Relaxed point defects in Sr2MgGe2O7 (P-421m)

Each is one defect in a periodic cell, named by the atoms that it adds and removes. Nearby atoms may have rearranged, and its site needn't be the most stable one. Unless it was free, the lattice is the bulk crystal's, which may come from another functional.

O in place of one Mg atom (Ge8Mg3O29Sr8, charge -2), loosely relaxed in r2SCAN:
48
Lattice="0 8.1752 -5.3183 8.1752 0 -5.3183 -8.1752 0 -5.3183" pbc="T T T"
Sr -2.675 6.93 -13.338
O 3.022 6.938 -12.099
O -2.592 4.732 -11.838
O -0.843 6.88 -11.664
O 0.13 4.321 -11.574
Ge 1.121 2.934 -10.9
Ge -1.205 5.326 -10.911
Mg 4.108 4.068 -10.573
Ge 2.941 6.993 -10.36
Ge -5.225 7.053 -10.365
O -3.875 8.078 -9.66
O -3.361 2.721 -9.614
O -4.741 5.509 -9.622
O 1.39 7.317 -9.584
O 3.574 5.581 -9.492
O -6.558 7.615 -9.405
O -1.61 0.68 -9.222
O -1.255 5.2 -9.179
O 1.115 3.023 -9.149
O 7.169 5.082 -9.112
Sr -6.774 5.464 -8.112
Sr 2.743 1.308 -8.012
Sr -1.4 2.802 -8.027
Sr 1.455 5.363 -7.999
Sr 6.86 2.757 -7.898
Sr -5.478 1.356 -7.822
Sr -2.752 6.792 -7.837
O 5.182 1.161 -6.764
O -0.499 6.505 -6.827
O 3.024 7.085 -6.798
O -3.026 1.289 -6.738
O -7.652 1.626 -6.553
O 2.674 3.496 -6.522
O 0.868 1.395 -6.351
O -2.591 4.646 -6.358
O -5.503 3.4 -6.329
O 0.031 4.042 -6.252
O -1.366 7.127 -5.691
Ge 1.278 2.929 -5.586
Ge -1.147 5.257 -5.528
Mg 4.134 4.102 -5.413
Mg 0.031 0.036 -5.289
Ge -2.883 1.245 -5.007
Ge 5.316 1.166 -5.014
O 3.937 0.135 -4.354
O -1.317 0.926 -4.265
O -3.516 2.626 -4.096
O 1.332 3.001 -3.851

O in place of one Mg atom (Ge8Mg3O29Sr8, charge -4), loosely relaxed in r2SCAN:
48
Lattice="0 8.1752 -5.3183 8.1752 0 -5.3183 -8.1752 0 -5.3183" pbc="T T T"
O 2.999 6.919 -12.13
O -2.586 4.68 -11.86
O 0.139 4.417 -11.589
O -1.011 6.955 -11.6
Ge 1.137 3.036 -10.894
Ge -1.246 5.356 -10.914
Mg 4.16 4.092 -10.551
O 5.494 6.943 -10.612
Ge 3.06 6.924 -10.37
Ge -5.136 7.062 -10.386
O -3.251 2.559 -9.706
O -4.722 5.471 -9.704
O 1.383 7.133 -9.738
O -3.748 8.036 -9.668
O 3.501 5.496 -9.397
O -6.431 7.667 -9.397
O -1.312 5.186 -9.191
O -1.516 0.647 -9.14
O 1.108 3.052 -9.15
O 7.2 5.212 -9.14
Sr -6.75 5.483 -8.176
Sr 5.46 6.867 -8.093
Sr -1.424 2.822 -8.028
Sr 2.82 1.296 -7.933
Sr 6.884 2.81 -7.912
Sr 1.34 5.426 -7.935
Sr -5.404 1.462 -7.817
Sr -2.691 6.817 -7.756
O 5.284 1.129 -6.795
O 3.057 7.17 -6.811
O -3.074 1.361 -6.723
O -0.423 6.564 -6.701
O -7.617 1.73 -6.567
O 2.672 3.495 -6.524
O -2.562 4.564 -6.394
O 0.924 1.389 -6.347
O -5.489 3.506 -6.326
O -0.039 4.037 -6.211
Ge 1.228 2.974 -5.609
Ge -1.283 5.555 -5.543
Mg 4.174 3.972 -5.41
Mg 0.087 0.021 -5.315
Ge 5.395 0.853 -5.029
Ge -2.832 1.261 -5.011
O 3.736 0.264 -4.357
O -1.227 1.037 -4.326
O -3.525 2.603 -4.076
O 1.377 3.036 -3.861

O in place of one Mg atom (Ge8Mg3O29Sr8, charge +1, atomic moments summing to 0.9 μB), loosely relaxed in r2SCAN:
48
Lattice="0 8.1752 -5.3183 8.1752 0 -5.3183 -8.1752 0 -5.3183" pbc="T T T"
Sr -2.749 6.787 -13.185
O 2.979 7.065 -12.144
O -0.508 6.691 -11.759
O -0.048 4.01 -11.571
O -2.645 4.901 -11.622
Ge 1.145 2.837 -10.891
Ge -1.105 5.286 -10.859
Mg -4.051 4.115 -10.6
O 7.686 8.003 -10.605
Ge -5.339 7.023 -10.389
Ge 2.971 7.029 -10.406
O -1.407 0.447 -9.679
O -3.145 2.657 -9.633
O 3.522 5.552 -9.604
O 1.511 7.556 -9.566
O -4.717 5.592 -9.526
O -6.753 7.431 -9.401
O 1.111 2.91 -9.144
O -1.016 5.276 -9.107
O 7.021 5.136 -9.017
Sr 1.473 5.375 -8.144
Sr -2.835 6.842 -8.08
Sr -1.288 2.851 -7.965
Sr -6.842 5.383 -7.957
Sr 2.566 1.249 -7.921
Sr -5.455 1.253 -7.895
O -2.889 1.052 -6.896
O 5.183 1.106 -6.921
O 2.895 6.988 -6.812
O -7.521 1.434 -6.531
O -2.541 4.771 -6.475
O 0.462 1.613 -6.364
O 2.709 3.315 -6.356
O -5.537 3.368 -6.377
O 0.184 4.409 -6.198
O -1.205 6.981 -6.033
Ge 1.183 3.004 -5.535
Mg -4.043 4.08 -5.396
Ge -1.217 5.207 -5.41
Mg 0.011 0.005 -5.326
Ge 5.226 1.171 -5.206
Ge -2.884 1.134 -5.144
O 4.135 0.045 -4.359
O -4.252 0.168 -4.445
O -3.107 2.72 -4.422
O -1.529 0.432 -4.238
O 1.154 2.964 -3.799
Sr -1.263 2.615 -2.723

O in place of one Mg atom (Ge8Mg3O29Sr8, charge -1, atomic moments summing to 0.9 μB), loosely relaxed in r2SCAN:
48
Lattice="0 8.1752 -5.3183 8.1752 0 -5.3183 -8.1752 0 -5.3183" pbc="T T T"
Sr -2.672 6.885 -13.314
O 3.028 6.976 -12.124
O -2.56 4.797 -11.768
O -0.764 6.889 -11.686
O 0.126 4.308 -11.551
Ge 1.119 2.916 -10.924
Ge -1.148 5.373 -10.871
O 6.082 7.171 -10.718
Ge -5.225 7.002 -10.37
Ge 2.98 7.033 -10.385
O -3.174 2.711 -9.661
O -3.9 8.083 -9.706
O -4.661 5.502 -9.572
O 3.586 5.582 -9.563
O 1.444 7.403 -9.591
O -1.505 0.638 -9.358
O -6.583 7.537 -9.432
O 1.145 3 -9.171
O -1.122 5.309 -9.117
O 7.125 5.022 -9.05
Sr 2.743 1.286 -8.05
Sr 1.54 5.346 -8.105
Sr -6.748 5.427 -8.088
Sr -1.292 2.775 -8.028
Sr 6.826 2.74 -7.885
Sr -2.825 6.748 -7.896
Sr -5.517 1.303 -7.837
O -2.966 1.228 -6.801
O 5.158 1.183 -6.841
O 2.999 7.023 -6.807
O -7.676 1.603 -6.559
O 2.752 3.48 -6.547
O 0.767 1.504 -6.43
O -5.52 3.386 -6.389
O -2.535 4.523 -6.387
O 0.173 4.23 -6.298
O -0.901 6.769 -6.128
Ge 1.33 2.971 -5.633
Mg 4.182 4.091 -5.387
Ge -1.158 5.077 -5.446
Mg 0.059 0.085 -5.318
Mg -4.088 4.04 -5.309
Ge 5.324 1.138 -5.105
Ge -2.867 1.222 -5.058
O 3.977 0.168 -4.348
O -1.32 0.909 -4.274
O -3.516 2.609 -4.164
O 1.364 3.014 -3.901

O in place of one Mg atom (Ge8Mg3O29Sr8, charge -3, atomic moments summing to 0.9 μB), loosely relaxed in r2SCAN:
48
Lattice="0 8.1752 -5.3183 8.1752 0 -5.3183 -8.1752 0 -5.3183" pbc="T T T"
O 3.044 6.909 -12.096
O -2.571 4.706 -11.86
O 0.168 4.432 -11.572
O -0.971 6.953 -11.624
Ge 1.107 3.014 -10.886
Ge -1.223 5.366 -10.911
Mg 4.139 4.1 -10.584
O 5.675 6.82 -10.545
Ge 2.95 6.984 -10.353
Ge -5.12 7.06 -10.376
O -3.171 2.667 -9.731
O -4.711 5.482 -9.669
O -3.707 8.022 -9.695
O 1.349 7.243 -9.635
O 3.512 5.557 -9.455
O -6.414 7.68 -9.396
O -1.568 0.521 -9.312
O -1.27 5.205 -9.183
O 1.069 3.03 -9.139
O 7.273 5.127 -9.125
Sr -6.72 5.459 -8.166
Sr 5.444 6.837 -8.053
Sr 2.821 1.309 -7.992
Sr -1.376 2.801 -8.033
Sr 6.879 2.838 -7.935
Sr 1.367 5.389 -7.939
Sr -5.518 1.349 -7.766
Sr -2.61 6.82 -7.758
O 5.244 1.088 -6.826
O -3.058 1.346 -6.777
O 3.067 7.125 -6.807
O -0.335 6.522 -6.66
O -7.7 1.723 -6.546
O 2.696 3.485 -6.532
O 0.962 1.355 -6.367
O -2.534 4.583 -6.377
O -5.501 3.424 -6.312
O -0.016 3.96 -6.224
Ge 1.278 2.922 -5.605
Ge -1.135 5.425 -5.543
Mg 4.167 4.046 -5.424
Mg 0.056 0.049 -5.319
Ge 5.312 1.027 -5.069
Ge -2.842 1.275 -5.053
O 3.772 0.276 -4.383
O -1.233 1.098 -4.365
O -3.546 2.609 -4.113
O 1.436 2.996 -3.866

O in place of one Ge atom (Ge7Mg4O29Sr8, charge +2, atomic moments summing to 1.7 μB), loosely relaxed in r2SCAN:
48
Lattice="0 8.1752 -5.3183 8.1752 0 -5.3183 -8.1752 0 -5.3183" pbc="T T T"
Sr -2.641 6.813 -13.04
O 2.381 7.103 -11.727
O -0.034 3.917 -11.623
O -2.611 4.722 -11.646
O -0.537 6.611 -11.636
Ge 1.268 2.884 -10.948
Ge -1.099 5.133 -10.83
Mg -4.124 4.129 -10.579
Mg -8.03 8.104 -10.567
O 2.609 6.896 -10.397
Ge -5.175 7.022 -10.283
O 2.636 5.502 -9.996
O -1.361 0.801 -9.695
O -3.543 2.552 -9.605
O 4.53 7.92 -9.637
O 1.629 7.569 -9.55
O -4.608 5.595 -9.396
O -6.636 7.483 -9.388
O 1.308 3.061 -9.209
O -1.045 5.133 -9.09
O 7.063 5.288 -9.093
Sr -1.352 2.73 -8.062
Sr -6.838 5.291 -8.056
Sr -5.28 1.307 -7.997
Sr 2.777 1.493 -7.965
Sr -2.526 6.917 -8.02
Sr 1.287 5.443 -7.842
O 5.137 1.107 -6.907
O -2.881 1.11 -6.838
O 3.032 6.983 -6.718
O -5.501 3.41 -6.565
O 0.721 1.481 -6.502
O 2.533 3.62 -6.379
O -0.498 6.704 -6.392
O -7.28 1.32 -6.344
O -2.77 5.122 -6.308
O -0.226 3.995 -6.222
Ge 1.101 2.94 -5.581
Ge -1.216 5.339 -5.516
Mg 0.084 0.025 -5.442
Mg -4.142 4.163 -5.444
Ge 5.263 1.173 -5.179
Ge -2.861 1.226 -5.097
O -4.037 0.094 -4.322
O -1.363 0.693 -4.303
O -3.361 2.756 -4.349
O 1.11 2.895 -3.839
Sr -1.36 2.782 -2.783

O in place of one Ge atom (Ge7Mg4O29Sr8, charge -2), loosely relaxed in r2SCAN:
48
Lattice="0 8.1752 -5.3183 8.1752 0 -5.3183 -8.1752 0 -5.3183" pbc="T T T"
Sr 1.289 5.421 -13.21
O 3.188 7.241 -12.288
O -0.427 6.649 -11.698
O -0.248 3.901 -11.585
O -2.743 5.048 -11.622
O 3.704 7.037 -10.992
Ge 1.136 2.971 -10.859
Ge -1.182 5.288 -10.864
Mg -4.076 4.123 -10.604
Mg 0.105 8.153 -10.557
Mg 0.015 0 -10.537
Mg 4.074 4.218 -10.525
Ge -5.323 6.95 -10.28
O -3.181 2.723 -9.65
O -4.056 8.058 -9.646
O -1.531 0.546 -9.516
O -4.935 5.427 -9.483
O -6.741 7.537 -9.387
O 1.071 2.949 -9.116
O 7.12 5.144 -9.136
O -1.15 5.208 -9.124
O 3.762 5.335 -9.061
O 1.143 7.706 -9.084
Sr 1.548 5.581 -8.244
Sr 5.279 6.768 -8.068
Sr 2.775 1.411 -7.981
Sr -1.317 2.748 -7.99
Sr -2.566 6.922 -7.916
O -3.091 1.066 -6.926
O 5.438 1.169 -6.896
O 2.865 7.038 -6.687
O 0.579 1.472 -6.439
O -2.542 4.59 -6.385
O -7.365 1.408 -6.27
O 2.769 3.183 -6.284
O -5.674 3.774 -6.311
O 0.195 4.204 -6.319
O -0.74 6.774 -6.284
Ge 1.191 2.89 -5.571
Ge -1.104 5.218 -5.564
Ge -3.02 1.101 -5.191
Ge 5.304 1.2 -5.154
O 3.815 0.234 -4.754
O -1.508 0.696 -4.389
O -3.585 2.536 -4.332
O 1.047 2.935 -3.828
Sr -1.388 2.745 -2.894
Sr 2.492 1.06 -2.728

O in place of one Ge atom (Ge7Mg4O29Sr8, charge +1, atomic moments summing to 0.9 μB), loosely relaxed in r2SCAN:
48
Lattice="0 8.1752 -5.3183 8.1752 0 -5.3183 -8.1752 0 -5.3183" pbc="T T T"
Sr -2.646 6.787 -13.026
O -2.61 4.657 -11.656
O 2.37 7.177 -11.734
O -0.005 3.936 -11.618
O -0.603 6.623 -11.643
Ge 1.293 2.87 -10.955
Ge -1.107 5.133 -10.844
Mg 4.016 4.195 -10.747
Mg -4.12 4.095 -10.57
Mg -8.029 8.14 -10.599
O 2.641 6.969 -10.387
Ge -5.17 7.01 -10.293
O 2.606 5.539 -10.042
O -1.337 0.806 -9.687
O -3.552 2.517 -9.587
O 4.465 7.91 -9.595
O 1.603 7.601 -9.531
O -4.591 5.588 -9.403
O -6.643 7.471 -9.421
O 1.338 3.023 -9.215
O -1.064 5.127 -9.1
O 7.078 5.284 -9.096
Sr -1.318 2.714 -8.095
Sr -5.309 1.3 -7.988
Sr -6.817 5.33 -7.995
Sr -2.534 6.914 -8.027
Sr 2.77 1.469 -7.934
Sr 1.297 5.432 -7.895
O 5.147 1.075 -6.874
O -2.87 1.109 -6.838
O 3.053 6.952 -6.723
O -5.476 3.409 -6.573
O 0.678 1.495 -6.497
O -7.281 1.331 -6.389
O 2.532 3.602 -6.376
O -0.492 6.712 -6.406
O -2.771 5.149 -6.289
O -0.22 4.012 -6.248
Ge 1.085 2.95 -5.577
Ge -1.204 5.346 -5.519
Mg 0.089 0 -5.447
Ge 5.266 1.111 -5.134
Ge -2.856 1.234 -5.097
O -3.338 2.772 -4.353
O -4.048 0.107 -4.33
O -1.365 0.685 -4.294
O 1.102 2.93 -3.837
Sr -1.345 2.758 -2.741

O in place of one Ge atom (Ge7Mg4O29Sr8, charge -1, atomic moments summing to 0.8 μB), loosely relaxed in r2SCAN:
48
Lattice="0 8.1752 -5.3183 8.1752 0 -5.3183 -8.1752 0 -5.3183" pbc="T T T"
Mg 0.035 8.168 -15.867
Sr 1.3 5.423 -13.217
O 3.095 7.262 -12.134
O -0.487 6.648 -11.72
O -0.231 3.909 -11.593
O -2.755 4.973 -11.633
O 3.925 7.05 -11.018
Ge 1.134 2.951 -10.874
Ge -1.196 5.27 -10.875
Mg -4.106 4.109 -10.568
Mg 4.059 4.215 -10.584
Mg 0.126 8.134 -10.604
Ge -5.298 6.978 -10.264
O -3.357 2.622 -9.584
O -4.055 8.118 -9.629
O -1.52 0.572 -9.546
O -4.869 5.475 -9.446
O -6.726 7.548 -9.377
O 1.253 7.669 -9.156
O 1.082 2.957 -9.131
O -1.156 5.207 -9.134
O 7.065 5.175 -9.15
O 3.654 5.37 -9.102
Sr 1.416 5.567 -8.115
Sr 2.772 1.417 -7.96
Sr -1.338 2.731 -8.004
Sr 5.332 6.805 -7.994
Sr -2.61 6.904 -7.924
O -3.057 1.063 -6.894
O 5.372 1.194 -6.899
O 2.885 7.044 -6.679
O 0.613 1.454 -6.45
O -5.661 3.706 -6.352
O -2.603 4.702 -6.415
O -7.372 1.398 -6.314
O 2.712 3.298 -6.333
O 0.082 4.135 -6.317
O -0.671 6.762 -6.338
Ge 1.172 2.891 -5.584
Ge -1.139 5.243 -5.58
Ge -2.971 1.125 -5.156
Ge 5.286 1.184 -5.162
O 3.882 0.044 -4.746
O -1.462 0.668 -4.362
O -3.501 2.6 -4.332
O 1.073 2.938 -3.837
Sr -1.344 2.727 -2.882
Sr 2.572 1.126 -2.712

Sr in place of one O atom (Ge8Mg4O27Sr9, charge +2), loosely relaxed in r2SCAN:
48
Lattice="0 8.1752 -5.3183 8.1752 0 -5.3183 -8.1752 0 -5.3183" pbc="T T T"
O 2.628 7.156 -12.106
O -2.635 4.591 -11.763
O -0.713 6.764 -11.721
O 0.114 4.08 -11.569
Ge -1.168 5.186 -11.02
Ge 1.194 2.796 -10.843
Mg -4.139 4.189 -10.564
Ge 2.811 7.028 -10.369
Ge -5.245 7.123 -10.344
Mg -0.335 7.415 -9.859
O 4.157 8.078 -9.739
O -3.545 2.622 -9.562
O 3.305 5.508 -9.584
O -6.861 7.336 -9.648
O -1.361 0.721 -9.547
O -4.53 5.748 -9.463
O 1.471 7.579 -9.359
O -1.057 5.525 -9.285
O 7.05 5.294 -9.176
O 1.098 2.708 -9.087
Sr -1.679 3.158 -8.078
Sr -6.655 5.17 -8.134
Sr 3.364 2.126 -7.955
Sr 5.261 6.653 -7.975
Sr 1.389 5.41 -7.815
Sr -2.93 6.982 -7.83
Sr 0.342 0.289 -7.737
O -2.671 1.131 -6.845
O 5.343 1.179 -6.765
O 3.033 7.057 -6.763
O -0.622 6.619 -6.557
O -7.536 1.424 -6.49
O -2.693 4.881 -6.479
O -5.478 3.266 -6.328
O 2.546 3.733 -6.348
O -0.157 3.868 -6.266
Ge 1.187 2.672 -5.633
Ge -1.158 5.209 -5.602
Mg -0.061 8.11 -5.525
Mg -4.068 4.148 -5.375
Ge -2.862 1.214 -5.118
Ge 5.286 1.172 -5.021
O -4.311 0.356 -4.399
O -3.144 2.791 -4.339
O -1.596 0.54 -4.082
O 1.229 2.985 -3.865
Sr -1.107 2.689 -2.789
Sr 2.724 1.303 -2.671

Sr in place of one O atom (Ge8Mg4O27Sr9, charge +4), loosely relaxed in r2SCAN:
48
Lattice="0 8.1752 -5.3183 8.1752 0 -5.3183 -8.1752 0 -5.3183" pbc="T T T"
O 2.659 7.433 -12.133
O -2.631 4.669 -11.816
O -0.59 6.74 -11.753
O 0.047 4.032 -11.507
Ge -1.171 5.218 -11.03
Ge 1.156 2.767 -10.814
Mg -4.059 4.152 -10.654
Ge -5.297 7.041 -10.364
Ge 2.838 7.147 -10.406
Mg -0.307 7.428 -9.884
O 3.292 5.58 -9.706
O 4.157 8.138 -9.69
O -1.363 0.662 -9.607
O -3.504 2.636 -9.62
O -6.809 7.52 -9.566
O -4.832 5.529 -9.541
O 1.484 7.668 -9.402
O -1.101 5.582 -9.294
O 7.101 5.232 -9.173
O 1.047 2.708 -9.045
Sr 3.257 1.698 -8.058
Sr -1.734 3.225 -8.14
Sr 1.414 5.404 -8.025
Sr 5.249 6.655 -8.009
Sr -5.412 1.25 -7.879
Sr -2.851 6.957 -7.869
Sr 0.122 0.428 -7.753
Sr -6.651 5.343 -7.819
O -2.541 1.133 -6.88
O 5.325 1.122 -6.798
O 2.952 6.967 -6.788
O -0.538 6.535 -6.56
O -7.536 1.41 -6.496
O -2.693 4.837 -6.461
O 2.587 3.463 -6.402
O -5.531 3.283 -6.298
O -0.152 3.787 -6.22
Ge -1.205 5.228 -5.581
Mg -0.021 8.082 -5.546
Ge 1.274 3.365 -5.3
Mg -4.095 4.1 -5.339
Ge -2.785 1.178 -5.149
Ge 5.297 1.163 -5.055
O -4.074 0.064 -4.468
O -3.273 2.675 -4.32
O -1.442 0.654 -4.137
O 1.215 2.997 -3.661
Sr -1.235 2.693 -2.692

Sr in place of one O atom (Ge8Mg4O27Sr9, charge -4), loosely relaxed in r2SCAN:
48
Lattice="0 8.1752 -5.3183 8.1752 0 -5.3183 -8.1752 0 -5.3183" pbc="T T T"
Sr 0.491 8.161 -12.966
O 2.975 7.432 -12.414
O -2.605 4.628 -11.862
O 0.091 4.295 -11.804
O -1.054 6.972 -11.576
Ge -1.183 5.285 -11.064
Ge 1.343 3.194 -10.737
Ge 2.437 7.111 -10.574
Ge -5.115 7.02 -10.324
O -6.822 7.204 -9.787
O 3.426 5.728 -9.747
Mg -0.196 7.525 -9.718
O -3.267 2.753 -9.63
O -1.544 0.421 -9.548
O -4.454 5.596 -9.422
O -0.964 5.442 -9.311
O 7.037 5.323 -9.173
O 1.338 7.619 -8.614
O 0.737 2.124 -8.297
Sr -6.534 5.069 -8.228
Sr 3.248 1.761 -8.073
Sr 5.14 6.832 -8.08
Sr -1.502 2.955 -7.965
Sr -5.553 1.336 -7.871
Sr 1.519 5.301 -7.948
Sr -2.881 7.013 -7.899
O -3.228 0.963 -7.004
O 5.386 1.231 -6.743
O -5.443 3.555 -6.653
O 3.184 6.505 -6.664
O -2.602 4.806 -6.491
O -0.749 6.767 -6.487
O -7.505 1.687 -6.261
O 2.637 3.417 -6.345
O 0.081 4.114 -6.261
Ge 1.106 2.539 -5.669
Ge -1.116 5.273 -5.609
Ge -2.378 1.489 -5.397
Mg -4.081 4.185 -5.408
Mg 4.091 4.167 -5.385
Ge 5.188 1.152 -5.008
O -4.193 0.23 -4.51
O 3.783 0.169 -4.504
O -3.345 2.786 -4.28
O -1.628 0.498 -3.921
O 1.154 2.976 -3.88
Sr -1.21 2.726 -2.773
Mg -0.022 0.07 -0.186

Sr in place of one O atom (Ge8Mg4O27Sr9, charge +3, atomic moments summing to 0.7 μB), loosely relaxed in r2SCAN:
48
Lattice="0 8.1752 -5.3183 8.1752 0 -5.3183 -8.1752 0 -5.3183" pbc="T T T"
O 2.653 7.329 -12.123
O -2.653 4.628 -11.772
O -0.661 6.747 -11.736
O 0.073 4.06 -11.528
Ge -1.185 5.201 -11.019
Ge 1.167 2.785 -10.82
Mg -4.14 4.169 -10.598
Ge 2.824 7.094 -10.391
Ge -5.248 7.083 -10.336
Mg -0.316 7.409 -9.865
O 4.151 8.113 -9.706
O -1.364 0.682 -9.599
O -3.541 2.621 -9.602
O 3.293 5.552 -9.64
O -6.813 7.46 -9.582
O -4.624 5.665 -9.457
O 1.48 7.634 -9.381
O -1.09 5.564 -9.284
O 7.078 5.263 -9.163
O 1.062 2.708 -9.058
Sr -1.742 3.236 -8.132
Sr 3.3 1.855 -8.019
Sr -6.673 5.274 -8.001
Sr 5.232 6.628 -8.002
Sr 1.408 5.386 -7.904
Sr -2.899 6.958 -7.854
Sr 0.155 0.385 -7.743
O -2.538 1.153 -6.871
O 5.333 1.139 -6.789
O 2.99 6.995 -6.759
O -7.538 1.422 -6.49
O -0.546 6.554 -6.549
O 2.56 3.596 -6.408
O -2.692 4.874 -6.449
O -5.512 3.278 -6.306
O -0.18 3.805 -6.261
Ge -1.164 5.203 -5.581
Ge 1.189 2.87 -5.516
Mg -0.022 8.087 -5.537
Mg -4.088 4.13 -5.349
Ge -2.783 1.219 -5.144
Ge 5.287 1.163 -5.045
O -4.135 0.206 -4.449
O -3.211 2.741 -4.323
O -1.46 0.641 -4.131
O 1.241 3.027 -3.785
Sr -1.178 2.7 -2.719
Sr 2.733 1.284 -2.614

Sr in place of one O atom (Ge8Mg4O27Sr9, charge -3, atomic moments summing to 0.6 μB), relaxed in r2SCAN:
48
Lattice="0 8.1752 -5.3183 8.1752 0 -5.3183 -8.1752 0 -5.3183" pbc="T T T"
Sr 0.483 8.168 -12.955
O 2.972 7.589 -12.46
O -2.642 4.605 -11.851
O 0.08 4.243 -11.787
O -1.087 6.936 -11.575
Ge -1.2 5.24 -11.068
Ge 1.38 3.137 -10.765
Mg -4.079 4.119 -10.647
Ge 2.415 6.997 -10.541
Ge -5.131 7.066 -10.359
O -6.793 7.257 -9.758
Mg -0.276 7.449 -9.76
O -1.539 0.397 -9.559
O -3.33 2.684 -9.588
O 3.435 5.652 -9.634
O -4.437 5.66 -9.489
O -0.997 5.422 -9.31
O 7.076 5.355 -9.164
O 1.401 7.605 -8.905
O 0.702 2.133 -8.291
Sr -6.49 5.117 -8.153
Sr 5.164 6.777 -8.115
Sr 3.205 1.803 -8.02
Sr -1.533 2.939 -7.945
Sr 1.491 5.309 -7.905
Sr -2.913 7.024 -7.827
O -3.114 1.051 -7.001
O 5.417 1.255 -6.748
O -5.393 3.528 -6.666
O 3.102 6.787 -6.75
O -0.627 6.751 -6.528
O -2.606 4.881 -6.446
O -7.452 1.639 -6.322
O 2.605 3.507 -6.339
O 0.007 4.052 -6.239
Ge 1.116 2.573 -5.637
Ge -1.089 5.307 -5.597
Mg -4.075 4.189 -5.391
Ge -2.656 1.295 -5.25
Ge 5.189 1.113 -5.02
O 3.832 0.076 -4.519
O -4.172 0.295 -4.548
O -3.287 2.77 -4.303
O -1.624 0.493 -3.918
O 1.2 3.026 -3.867
Sr -1.161 2.729 -2.765
Sr 2.657 1.32 -2.619
Mg -0.007 0.082 -0.166

Mg in place of one O atom (Ge8Mg5O27Sr8, charge +2), relaxed in r2SCAN:
48
Lattice="0 8.1752 -5.3183 8.1752 0 -5.3183 -8.1752 0 -5.3183" pbc="T T T"
Mg 0.115 8.125 -15.719
Sr 1.362 5.467 -13.296
Sr -2.555 6.919 -13.241
O 2.794 7.081 -11.902
O -2.628 4.815 -11.732
O -0.538 6.63 -11.704
O -0.079 3.934 -11.595
Ge 1.145 2.794 -10.964
Ge -1.143 5.208 -10.844
Mg 0.081 8.147 -10.746
Mg -4.076 4.116 -10.637
Mg 4.099 4.108 -10.548
Ge -5.246 6.908 -10.524
Ge 2.874 7.052 -10.169
O -3.975 8.057 -9.66
O -3.319 2.651 -9.588
O -1.443 0.59 -9.503
O -4.741 5.485 -9.443
O 3.441 5.564 -9.404
O -6.576 7.521 -9.407
O 1.359 7.552 -9.289
O 1.1 2.741 -9.223
O 7.158 5.412 -9.224
O -1.064 5.197 -9.101
Sr 6.636 3.041 -8.066
Sr 1.437 5.061 -8.083
Sr -5.09 1.734 -7.974
Sr -1.264 2.655 -7.994
Sr 2.747 1.205 -7.947
Sr -3.047 6.58 -7.936
O 5.33 1.057 -6.822
O -2.767 1.061 -6.702
O -7.447 1.258 -6.51
O -0.535 6.844 -6.516
O 0.665 1.474 -6.428
O 2.658 3.404 -6.418
O -5.551 3.467 -6.336
O 0.022 4.102 -6.281
O -2.626 4.814 -6.314
Ge -1.092 5.355 -5.646
Ge 1.193 2.912 -5.548
Ge 5.308 1.137 -5.086
Ge -2.815 1.072 -4.95
O 4.071 0.068 -4.252
O -3.395 2.585 -4.24
O -1.263 0.633 -4.091
O 1.15 2.919 -3.805
Mg -0.019 0.025 -2.604

Mg in place of one O atom (Ge8Mg5O27Sr8, charge +4), loosely relaxed in r2SCAN:
48
Lattice="0 8.1752 -5.3183 8.1752 0 -5.3183 -8.1752 0 -5.3183" pbc="T T T"
Mg 0.065 8.157 -15.803
Sr -2.481 6.908 -13.34
Sr 1.258 5.325 -13.116
O 2.815 7.095 -11.978
O -2.681 4.888 -11.76
O -0.497 6.553 -11.708
O -0.182 3.815 -11.533
Ge 1.156 2.762 -10.96
Ge -1.191 5.179 -10.837
Mg 0.099 8.108 -10.795
Mg 4.074 4.155 -10.565
Ge 2.883 7.053 -10.229
Ge -5.209 6.911 -9.873
O -3.969 8.086 -9.665
O -3.296 2.655 -9.623
O -1.451 0.572 -9.545
O -4.716 5.354 -9.406
O 3.398 5.579 -9.403
O -6.719 7.481 -9.368
O 1.374 7.55 -9.339
O 1.124 2.674 -9.224
O 7.264 5.414 -9.221
O -1.125 5.177 -9.098
Sr 1.319 5.021 -8.204
Sr 6.608 3.073 -8.109
Sr -5.068 1.819 -8.035
Sr -1.248 2.62 -8.044
Sr 2.8 1.378 -7.818
Sr -2.798 6.73 -7.82
O 5.328 1.085 -6.853
O -2.806 0.993 -6.745
O -0.442 6.832 -6.568
O -7.302 1.199 -6.512
O 0.666 1.472 -6.428
O -5.6 3.534 -6.355
O 2.588 3.48 -6.391
O -0.043 4.068 -6.318
O -2.649 4.967 -6.235
Ge -1.052 5.367 -5.636
Ge 1.125 2.925 -5.533
Mg 4.129 4.042 -5.399
Ge 5.301 1.132 -5.111
Ge -2.755 1.122 -5.017
O 4.06 0.079 -4.29
O -3.413 2.578 -4.3
O -1.288 0.576 -4.121
O 1.074 2.908 -3.788
Mg 0.094 0.086 -2.674

Mg in place of one O atom (Ge8Mg5O27Sr8, charge -2), loosely relaxed in r2SCAN:
48
Lattice="0 8.1752 -5.3183 8.1752 0 -5.3183 -8.1752 0 -5.3183" pbc="T T T"
Sr 1.342 5.519 -13.239
Sr -2.836 6.855 -13.066
O 3.098 7.034 -12.077
O -2.766 4.804 -11.588
O -0.702 6.676 -11.569
O -0.086 4.018 -11.528
Ge 1.169 2.873 -10.902
Ge -1.242 5.194 -10.787
Mg 4.094 4.078 -10.525
Mg -4.279 4.17 -10.545
Ge 2.979 6.981 -10.342
Ge -5.204 7.183 -10.324
O -1.272 0.752 -9.6
O -3.507 2.651 -9.573
O 1.496 7.512 -9.561
O -6.777 7.716 -9.592
O 4.234 8.107 -9.648
O -4.794 5.688 -9.452
O 3.402 5.514 -9.433
O 1.122 2.596 -9.151
O 7.036 5.323 -9.082
O -1.165 5.049 -9.046
Mg 0.352 0.795 -8.388
Sr -2.663 6.893 -7.972
Sr 3.287 1.658 -7.915
Sr 1.309 5.361 -7.891
Sr -1.831 2.938 -7.77
O -3.433 1.145 -6.918
O 5.387 1.153 -6.731
O 2.827 7 -6.74
O -7.492 1.477 -6.568
O -0.572 6.569 -6.451
O 2.544 3.508 -6.427
O -5.56 3.542 -6.338
O -2.683 4.83 -6.304
O -0.068 3.914 -6.21
Mg 0.011 8.145 -5.64
Ge -1.132 5.175 -5.501
Ge 1.179 2.667 -5.439
Ge -2.536 1.299 -5.253
Mg -0.041 0.091 -5.246
Ge 5.329 1.197 -5
O -3.938 0.1 -4.404
O -3.325 2.668 -4.153
O -1.289 0.382 -3.774
O 1.297 3.366 -3.744
Sr -1.164 2.652 -2.813
Sr 2.665 1.385 -2.743
